Relaxed structures from a DFT study of antisite disorder in Al3V (I4/mmm); D022 structure, long-range order parameter 0.00, where 1 is ordered and 0 random

They can include metastable forms, forms that only their symmetry keeps from distorting, and reference structures, such as a clean host or a free molecule. Many lattices were held, and may come from another functional. Learned potentials proposed many of the starting structures, and made any amorphous part.

A periodic cell (144 Al and 48 V atoms), relaxed in PBEsol with the lattice free:
192
Lattice="7.7719 -7.7945 7.8163 -11.7112 -3.9063 7.8597 -3.8862 -11.7014 -7.8252" pbc="T T T"
Al -5.784 -11.697 -5.847
Al -1.967 -9.734 -3.997
Al -5.864 -13.681 -3.885
Al -1.956 -13.695 -3.884
Al -7.699 -11.662 -3.864
Al -3.938 -11.701 -3.86
Al -5.812 -9.791 -3.868
Al 0.022 -9.654 -2.107
Al -1.949 -7.779 -1.968
Al -5.972 -15.626 -1.913
Al -1.902 -15.598 -1.925
Al -11.722 -13.654 -1.895
Al -7.833 -13.687 -1.93
Al -3.994 -13.676 -1.881
V 0.012 -13.642 -1.914
Al -9.724 -11.705 -1.939
V -5.865 -11.658 -1.879
Al -1.871 -11.654 -1.935
V -7.695 -9.784 -1.946
Al -3.857 -5.904 -1.939
Al -3.904 -9.784 -1.815
Al -5.816 -7.833 -1.823
Al 0.038 -11.633 -0.1
V -6.02 -9.854 -0.07
Al -1.913 -17.594 0.038
Al 2.038 -17.61 -0.047
Al -11.768 -15.556 -0.004
V -7.864 -15.596 0.027
Al 0.081 -15.592 -0.006
Al -5.994 -13.69 0.017
Al -1.926 -13.649 -0.015
V 1.905 -13.598 -0.04
Al -11.631 -11.775 -0.012
Al -7.834 -11.755 0.01
Al -3.928 -11.701 -0.03
V -9.647 -9.82 0.001
V -1.916 -9.658 -0.016
V -3.79 -7.861 0.006
Al -0.014 -7.775 0.027
Al -3.924 -15.61 0.053
Al -5.829 -5.857 0.126
Al -2.008 -5.814 0.097
Al -3.918 -3.871 0.059
Al -0.011 -3.791 0.051
Al -1.916 -1.931 0.065
V -9.663 -13.786 0.153
Al 1.961 -15.628 1.842
Al -11.737 -17.643 1.908
Al -7.846 -17.586 1.947
Al 3.89 -13.704 1.88
Al 0.033 -13.578 1.925
Al 2.018 -11.655 1.885
Al -2.017 -11.631 1.895
Al -11.644 -9.817 1.948
Al -3.999 -9.786 1.874
V 1.83 -3.867 1.884
Al -2.009 -19.461 2.043
Al -3.975 -17.553 2.018
V 0.095 -17.575 1.977
V 3.798 -17.545 1.956
Al -13.715 -15.595 1.963
Al -9.684 -15.648 1.969
Al -5.928 -15.563 2.006
Al -1.906 -15.626 1.988
V -7.808 -13.723 2.007
Al -3.947 -13.61 2.025
Al -9.733 -11.735 2.01
Al -5.889 -11.734 1.973
Al -7.806 -9.733 2.041
Al -0.011 -9.732 1.955
Al -5.907 -7.872 1.967
Al -2.026 -7.872 1.969
Al -9.633 -7.776 1.992
Al 2.005 -7.784 1.978
V -7.793 -5.821 2
Al -3.902 -5.828 1.982
Al -0.071 -5.821 1.995
V -5.894 -3.934 2.047
V -1.924 -3.854 1.982
Al -3.918 -2.047 2.034
V 0.072 -1.914 1.998
Al -11.627 -13.624 2.056
V -9.756 -17.481 3.829
V -9.563 -13.827 3.806
Al 3.947 -11.671 3.805
V 2.045 -9.767 3.758
Al 1.972 -5.759 3.834
V -4.014 -19.53 3.905
Al -11.706 -19.446 3.871
Al -1.939 -17.626 3.919
Al -11.676 -15.665 3.927
V -7.773 -15.681 3.907
Al 0.035 -15.651 3.916
Al 3.9 -15.598 3.862
Al 1.947 -13.676 3.93
V -5.894 -13.58 3.883
Al -7.782 -11.744 3.854
V -3.921 -11.69 3.947
V -11.807 -11.581 3.918
Al 0.045 -11.619 3.92
V -5.796 -9.851 3.895
V -13.581 -9.774 3.916
Al -0.04 -7.841 3.929
Al 3.901 -7.778 3.875
Al -5.9 -5.881 3.888
V -4.021 -3.939 3.926
Al -0.017 -3.883 3.89
V -7.758 -19.417 3.997
Al -5.881 -17.581 3.997
Al -3.921 -15.527 3.971
Al -1.937 -13.526 3.953
Al -2.046 -9.8 3.984
Al -9.786 -9.648 4.011
Al -3.945 -7.923 4.023
V -7.856 -7.721 3.995
V -9.709 -5.977 4.029
Al -2.069 -5.844 3.986
Al -7.857 -3.967 3.982
Al -9.747 -11.749 5.746
Al -7.894 -21.444 5.825
Al -9.764 -19.35 5.826
Al -9.746 -15.656 5.815
Al -7.788 -13.617 5.793
Al 5.796 -11.707 5.809
Al -5.902 -11.634 5.847
Al 2.04 -11.634 5.792
Al 0.026 -9.759 5.808
Al -7.845 -9.716 5.83
Al 3.927 -9.679 5.817
V 5.928 -7.863 5.847
Al 1.947 -7.829 5.802
Al 3.961 -5.917 5.832
V -5.973 -19.628 5.906
Al -3.943 -17.677 5.883
Al -7.854 -17.566 5.872
Al -1.916 -15.708 5.881
Al -5.876 -15.525 5.853
Al -3.907 -13.54 5.877
Al -0.018 -13.513 5.898
V -2.014 -11.545 5.892
V -3.891 -9.807 5.887
Al -11.713 -9.713 5.886
V -2.026 -7.962 5.908
Al -5.929 -7.866 5.896
Al -3.987 -5.866 5.937
Al -0.084 -5.912 5.87
Al -11.676 -5.845 5.915
V -9.796 -7.701 6.019
Al -7.83 -5.906 5.99
Al -5.829 -3.926 5.953
Al -3.998 -7.834 7.749
Al -6.086 -21.438 7.826
V -7.881 -19.469 7.769
Al -5.914 -17.633 7.752
Al -3.839 -15.646 7.803
Al -0.046 -15.604 7.845
Al -9.66 -13.576 7.826
Al -1.903 -13.534 7.822
V -7.963 -11.551 7.838
Al -5.905 -9.799 7.797
V -7.836 -7.92 7.846
Al -0.066 -7.85 7.85
Al 3.956 -7.795 7.841
Al -2.041 -5.884 7.81
Al -7.81 -15.584 7.851
Al -5.958 -13.494 7.859
Al -3.848 -11.65 7.889
Al -0.005 -11.628 7.908
Al -1.931 -9.772 7.916
Al -9.781 -9.677 7.868
Al 1.924 -9.741 7.947
V -9.687 -5.855 7.853
V -5.944 -5.808 7.904
Al -11.676 -3.989 7.863
Al -5.984 -11.622 9.744
V -7.853 -9.715 9.734
Al -5.939 -19.522 9.795
Al -5.87 -15.575 9.764
Al -3.811 -13.622 9.791
V -7.826 -13.54 9.793
Al -5.881 -7.796 9.789
V -1.839 -11.784 9.934
Al -3.864 -9.76 9.908
V -0.026 -9.738 9.911
Al -1.973 -7.821 9.865
Al -5.922 -13.54 11.691
Al 1.865 -9.771 11.739
Al -5.877 -9.737 11.746
Al -3.937 -15.554 11.766
Al -3.875 -11.768 11.774
Al -1.943 -9.745 11.787
V -2.072 -11.747 13.697

A periodic cell (144 Al and 48 V atoms), relaxed in PBEsol with the lattice free:
192
Lattice="1.9223 -5.9028 11.7074 -13.694 1.9318 3.9226 -5.8688 -13.6871 -3.8451" pbc="T T T"
Al -7.792 -13.709 -1.933
Al -9.832 -11.71 -1.935
Al -7.799 -9.778 -1.902
Al -5.759 -11.747 -1.843
V -9.661 -13.677 -0.079
Al -1.983 -1.864 -0.062
V -5.804 -13.715 -0.024
V -15.637 -11.779 0.038
Al -7.779 -11.751 -0.041
Al -11.719 -11.699 0.003
Al -13.688 -9.832 0.041
Al -5.794 -9.755 0.004
Al -9.818 -9.731 -0.022
Al -11.72 -7.8 0.03
Al -4.029 -7.829 -0.001
V -5.983 -5.867 0.012
Al -3.957 -3.985 0.043
Al -7.795 -7.734 0.076
V -9.692 -5.844 0.159
Al -11.717 -13.682 1.818
Al -7.786 -13.611 1.903
V -13.816 -11.806 1.91
Al -9.725 -11.78 1.908
Al -5.782 -11.771 1.908
Al -5.84 -15.657 2.011
Al -17.588 -11.734 2.004
Al -15.698 -9.852 1.972
Al -11.751 -9.857 2.032
Al -7.816 -9.843 1.965
V -3.859 -9.712 1.979
V -17.586 -7.921 2.046
V -2.012 -7.87 2.023
Al -13.679 -7.822 2.033
Al -5.85 -7.82 2.036
V -5.831 -4.023 1.999
Al -1.941 -3.931 1.957
Al -7.754 -2.065 2.011
Al -11.791 -1.993 2.003
Al -3.956 -1.99 2.045
Al -5.821 -0.05 2.042
Al -9.706 -7.795 2.068
Al -15.649 -5.961 2.058
Al -3.985 -5.982 2.053
Al -11.718 -5.876 2.069
V -7.688 -5.883 2.123
Al -13.666 -4.026 2.06
Al -9.782 -4.012 2.076
Al -11.776 -15.533 3.834
Al -3.894 -11.731 3.845
Al -11.802 0.079 3.804
Al -7.84 -15.703 3.904
V -4.006 -15.579 3.93
Al -13.802 -13.688 3.933
Al -5.895 -13.663 3.901
Al -9.762 -13.63 3.902
Al -11.803 -11.774 3.889
V -7.829 -11.7 3.88
Al -5.842 -9.792 3.938
Al -2.006 -9.781 3.892
Al -7.694 -3.971 3.93
V -5.909 -2.041 3.934
Al -1.884 -1.961 3.925
Al -13.675 -1.948 3.885
Al -7.857 0.006 3.908
Al -15.709 -11.792 4
V -9.72 -9.968 3.969
Al -13.814 -9.878 3.997
V -17.568 -9.795 3.98
Al -11.752 -7.936 3.96
Al -7.803 -7.868 4.026
V -3.96 -7.892 3.998
Al -15.731 -7.843 3.998
V -13.698 -5.996 4.042
Al -1.982 -5.979 3.974
Al -9.738 -5.838 3.999
Al -15.635 -4.063 3.977
V -11.826 -4.033 4.046
Al -3.96 -3.99 3.966
Al -9.847 -2.121 3.98
Al -17.611 -13.744 4.061
V -5.861 -6.01 4.092
V -4.087 -17.594 5.72
V -7.922 -9.952 5.747
Al -3.848 -1.941 5.677
Al -5.937 -15.618 5.807
V -7.944 -13.518 5.762
Al -5.91 -11.77 5.808
V -9.815 -11.675 5.815
V -15.801 -9.905 5.844
V -13.835 -7.83 5.826
V -1.826 -3.949 5.814
Al -11.82 -2.011 5.838
V -7.818 -1.874 5.754
Al -9.811 -0.048 5.776
Al -9.768 -15.62 5.87
Al -11.69 -13.688 5.9
Al -3.925 -13.692 5.858
V -17.627 -11.844 5.936
Al -3.968 -9.79 5.887
Al -11.751 -9.729 5.943
Al -1.942 -7.967 5.896
Al -9.782 -7.92 5.896
V -5.853 -7.86 5.885
Al -11.815 -6.047 5.892
Al -7.787 -5.912 5.944
Al -3.938 -5.927 5.85
Al -13.739 -4.072 5.881
Al -9.773 -3.917 5.922
Al -5.931 -3.882 5.874
Al -13.659 -0.021 5.888
Al -13.701 -15.57 5.971
V -15.745 -13.621 5.995
Al -13.764 -11.76 5.975
Al -1.891 -5.881 7.697
Al -3.92 -3.946 7.699
Al -5.922 -17.647 7.81
Al -15.838 -15.595 7.801
Al -7.904 -15.546 7.807
Al -5.957 -13.659 7.823
Al -9.814 -13.649 7.818
Al -15.731 -11.758 7.846
Al -7.875 -11.728 7.82
Al -5.974 -9.861 7.777
Al -9.787 -9.775 7.827
Al -13.73 -9.69 7.823
Al -7.747 -7.877 7.769
Al -4.036 -7.829 7.834
V -5.874 -5.864 7.777
Al -7.805 -3.863 7.802
V -0.02 -3.903 7.795
Al -9.788 -17.593 7.902
Al -3.943 -15.726 7.902
V -11.662 -15.608 7.914
Al -13.676 -13.77 7.885
Al -2.059 -13.789 7.932
Al -3.997 -11.793 7.873
Al -11.699 -11.747 7.873
Al -1.958 -9.827 7.873
Al -13.676 -6.058 7.89
Al -9.877 -5.948 7.921
Al -11.777 -3.989 7.895
Al -13.683 -2.051 7.862
Al -9.811 -1.937 7.906
V -11.761 -7.822 7.974
V -9.864 -15.556 9.723
Al -0.056 -5.895 9.656
Al -5.871 -3.901 9.744
Al -11.736 -17.577 9.81
Al -13.656 -15.689 9.819
Al -15.811 -13.779 9.761
V -11.7 -13.845 9.774
V -4.12 -13.686 9.795
Al -13.698 -11.836 9.775
Al -2.092 -11.834 9.834
V -5.866 -11.75 9.816
Al -15.641 -9.785 9.808
Al -3.994 -9.819 9.822
Al -0.007 -9.767 9.804
Al -1.967 -7.787 9.752
Al -7.777 -5.948 9.809
Al -3.964 -5.882 9.79
Al -9.827 -3.969 9.834
Al -1.948 -3.987 9.753
V -11.849 -2.111 9.827
Al -7.844 -13.606 9.875
Al -9.784 -11.694 9.92
Al -11.698 -9.736 9.854
V -13.648 -7.915 9.857
Al -9.77 -7.864 9.902
Al -5.935 -7.824 9.896
V -11.798 -5.822 9.927
Al -13.678 -3.971 9.871
Al -7.81 -9.831 9.967
Al -15.688 -15.689 11.708
Al -11.734 -11.775 11.703
V -13.665 -6.012 11.676
Al -7.777 -3.862 11.682
Al -13.714 -13.747 11.76
Al -13.746 -9.879 11.766
Al -11.764 -7.883 11.785
Al -3.857 -7.866 11.8
Al -5.924 -5.966 11.828
Al -9.829 -5.926 11.767
V -2.017 -5.879 11.808
V -11.774 -3.945 11.754
Al -5.874 -9.876 11.878
V -9.714 -9.816 11.919
V -7.865 -7.927 11.904
V -11.842 -5.807 13.553
Al -9.813 -3.875 13.602
Al -7.882 -5.906 13.685
Al -11.8 -3.885 15.444

A periodic cell (144 Al and 48 V atoms), relaxed in PBEsol with the lattice free:
192
Lattice="-1.9695 -13.6223 -3.941 13.6509 -1.9287 -3.9343 5.8356 -5.811 11.7693" pbc="T T T"
Al 11.678 -13.688 -5.898
Al 9.77 -11.615 -5.889
Al 11.729 -9.636 -5.944
V 9.774 -15.755 -5.771
Al 7.936 -13.633 -5.845
V 7.742 -11.548 -4.101
Al 9.687 -9.63 -4.051
Al 9.719 -5.785 -4.058
Al 7.859 -15.765 -4.002
Al 9.785 -13.65 -3.956
Al 5.836 -13.625 -4.048
Al 3.863 -11.693 -4.006
V 5.858 -9.717 -3.992
Al 7.742 -7.749 -4.048
Al 11.725 -7.731 -3.998
Al 11.77 -3.931 -3.982
Al 13.602 -17.457 -3.943
V 11.684 -15.582 -3.889
Al 1.894 -13.716 -3.94
Al 13.584 -13.681 -3.889
Al 11.755 -11.629 -3.888
V 13.716 -9.642 -3.779
V 11.492 -17.291 -2.078
V 9.664 -15.577 -2.071
Al 7.821 -13.552 -2.149
Al 5.847 -11.667 -2.097
Al 9.751 -11.651 -2.089
Al 7.76 -9.718 -2.06
Al 7.763 -5.754 -2.053
V 3.968 -5.687 -2.085
V 9.714 -3.902 -2.135
Al 5.952 -15.604 -2.034
V 11.635 -13.77 -2.002
Al 3.866 -13.661 -1.985
Al 3.906 -9.741 -1.99
Al 11.71 -9.593 -1.965
Al 5.798 -7.761 -2.02
Al 13.657 -7.68 -1.951
Al 11.678 -5.783 -2.017
V 5.793 -3.863 -1.989
Al 7.777 -1.995 -1.972
Al 13.595 -15.548 -1.898
Al -0.004 -13.678 -1.922
Al 13.598 -11.711 -1.934
Al 1.894 -11.644 -1.943
Al -0.022 -9.644 -1.857
Al 1.947 -7.712 -1.948
Al 9.722 -7.701 -1.931
Al 13.657 -3.949 -1.948
Al 7.858 -15.588 -0.05
Al 9.724 -13.645 -0.095
Al 11.747 -11.765 -0.08
Al 9.771 -9.713 -0.078
V 13.587 -9.678 -0.137
Al 7.761 -7.664 -0.052
V 11.625 -7.647 -0.055
Al 5.762 -5.772 -0.059
V 9.772 -5.688 -0.092
Al 7.815 -3.919 -0.063
Al 13.561 -17.482 0.033
Al 9.749 -17.45 -0.022
Al 3.857 -15.588 0.03
Al 11.645 -15.513 -0.014
Al 1.952 -13.653 -0.002
Al 5.88 -13.641 -0.049
Al 3.892 -11.676 0.041
Al 7.771 -11.674 -0.021
Al 15.466 -11.61 0.024
Al 5.826 -9.734 0.006
Al 15.554 -7.776 -0.028
Al 3.859 -7.733 0.002
Al 1.951 -5.82 0.026
Al 13.66 -5.784 -0.031
V 11.693 -4.018 -0.018
V 0.077 -3.949 -0.004
Al 3.854 -3.869 -0.007
Al 1.896 -1.984 -0.036
Al 5.781 -1.97 -0.023
V 15.514 -15.459 0.112
V 13.676 -13.664 0.075
Al 1.906 -9.667 0.111
Al 11.712 -9.642 1.803
Al 13.633 -7.803 1.811
Al 9.743 -7.695 1.772
V 7.836 -17.558 1.899
V 11.666 -13.602 1.897
V 15.525 -13.579 1.94
Al 9.792 -11.682 1.909
Al 13.612 -11.646 1.888
Al 7.859 -5.761 1.9
Al 11.686 -5.796 1.874
V 2.019 -3.874 1.943
Al 15.344 -17.514 2.011
Al 5.944 -15.586 2.031
Al 9.788 -15.584 2.05
Al 13.607 -15.478 2.009
Al 5.847 -11.654 2.042
Al 7.814 -9.685 1.998
V 15.512 -9.701 1.979
Al 5.866 -7.784 2.016
V 1.88 -7.728 2.027
Al 3.849 -5.866 1.993
Al 15.495 -5.685 1.977
Al 5.763 -3.866 1.975
V 9.813 -3.911 2.013
V 3.874 -1.986 1.989
Al 1.922 -15.495 2.133
Al 3.897 -13.638 2.071
Al 7.847 -13.629 2.055
Al 1.905 -11.737 2.055
Al 3.867 -9.683 2.08
Al 11.877 -17.528 2.157
V 13.405 -13.677 3.835
V 9.861 -13.617 3.849
Al 11.702 -11.675 3.825
Al 15.491 -19.473 3.892
Al 5.915 -17.488 3.922
V 7.91 -15.59 3.922
Al 15.516 -11.706 3.866
Al 13.62 -9.663 3.918
Al 17.49 -9.669 3.893
Al 9.852 -9.607 3.893
Al 15.469 -7.78 3.895
Al 7.844 -7.737 3.938
Al 11.74 -7.695 3.93
Al 5.851 -5.766 3.917
Al 9.795 -5.799 3.92
Al 13.636 -5.751 3.932
Al 3.82 -3.825 3.942
Al 7.849 -3.837 3.949
Al 11.784 -19.452 3.994
Al 9.694 -17.534 3.965
V 11.651 -15.559 4.013
Al 15.519 -15.414 3.958
Al 5.902 -13.645 4.036
Al 3.902 -11.645 4.03
Al 7.84 -11.627 3.974
V 5.897 -9.723 3.997
Al 3.85 -7.818 3.974
Al 17.468 -5.871 4.025
V 13.626 -17.344 4.141
Al 3.846 -15.466 4.131
V 9.675 -19.516 5.849
Al 7.769 -17.592 5.816
Al 3.944 -17.502 5.812
V 5.989 -15.597 5.844
Al 7.854 -13.627 5.783
V 15.607 -13.491 5.777
Al 9.881 -11.685 5.812
Al 13.556 -11.705 5.828
Al 17.564 -11.641 5.831
V 15.482 -9.667 5.809
Al 7.859 -9.649 5.829
Al 17.529 -7.824 5.796
Al 5.843 -7.703 5.832
Al 11.63 -17.448 5.879
V 9.581 -15.604 5.863
V 13.588 -15.526 5.889
Al 11.606 -13.681 5.86
Al 3.846 -13.53 5.918
V 5.871 -11.537 5.905
Al 3.84 -9.73 5.883
Al 11.694 -9.651 5.924
V 13.603 -7.694 5.867
V 9.84 -7.633 5.889
V 15.489 -6.045 5.883
Al 3.832 -5.841 5.929
Al 7.834 -5.766 5.908
Al 11.728 -5.771 5.926
Al 5.779 -3.858 6.034
Al 5.808 -13.556 7.706
Al 5.823 -17.533 7.789
Al 3.956 -15.564 7.772
Al 7.703 -15.515 7.834
Al 9.764 -13.646 7.821
V 3.879 -11.654 7.801
Al 7.847 -11.657 7.779
Al 5.78 -9.742 7.85
Al 9.821 -9.653 7.771
Al 13.556 -9.679 7.771
Al 15.617 -7.841 7.823
Al 19.445 -7.805 7.768
Al 7.81 -7.676 7.812
Al 11.698 -7.665 7.83
V 9.737 -5.8 7.784
V 11.556 -11.653 7.934
V 5.899 -5.868 7.857
V 5.84 -7.744 9.686
Al 9.744 -7.689 9.735
V 7.742 -5.836 9.744
Al 5.779 -11.689 9.829
Al 7.719 -9.725 9.79
